Relaxed point defects in Na5LuMo4O16 (I41/a)

Each is one defect in a periodic cell, named by the atoms that it adds and removes. Nearby atoms may have rearranged, and its site needn't be the most stable one. Unless it was free, the lattice is the bulk crystal's, which may come from another functional.

One interstitial Na atom (Lu2Mo8Na11O32, net moment 1 μB), relaxed in r2SCAN with the lattice free:
53
Lattice="5.5951 -5.6135 5.6464 5.7621 5.7797 5.6464 -5.595 5.6134 5.6464" pbc="T T T"
O 2.348 0.683 2.971
O -0.435 1.113 3.117
Mo 0.995 0.699 4.077
Na 2.386 4.118 4.568
O 0.92 -0.873 4.976
O 1.291 2.077 5.16
O -1.185 3.501 5.16
O 3.968 -2.506 5.356
O 3.941 0.47 5.785
O -3.835 5.108 5.785
O 4.109 3.263 5.984
O 1.027 4.777 6.309
Na 2.349 -1.525 6.707
Mo 3.746 1.805 6.924
Mo -3.64 3.773 6.924
Na 5.648 -2.825 7.042
Lu 0.053 2.789 7.025
Mo 1.069 6.377 7.158
Na 7.185 0.532 7.523
Na 4.278 5.212 7.523
O 2.1 1.906 7.665
O -1.994 3.672 7.665
O 5.094 1.598 8.081
O 6.369 4.146 8.081
O -0.39 6.688 8.107
O 2.377 6.419 8.333
O 3.353 -0.718 8.617
O 6.136 -1.148 8.764
O -0.585 1.521 8.894
O 0.69 4.057 8.894
O 7.763 1.992 9.197
O 3.7 3.752 9.197
Na 1.609 0.633 9.443
Na -1.503 4.944 9.443
Mo 4.706 -0.735 9.724
Lu 5.731 2.872 9.908
Mo 9.374 1.851 10.007
Mo 2.089 3.893 10.007
Na 3.482 7.24 10.214
Na 0.43 6.837 10.283
Na -0.157 10.134 10.283
O 4.781 0.838 10.622
O 1.733 2.47 11.003
O 9.453 0.424 11.053
O 2.01 5.32 11.053
O 1.759 8.095 11.631
O 6.962 2.161 11.737
O 4.501 3.583 11.737
O 4.841 6.58 11.955
Na 3.352 1.489 12.353
Mo 4.799 4.981 12.804
O 6.258 4.669 13.753
O 3.491 4.939 13.98
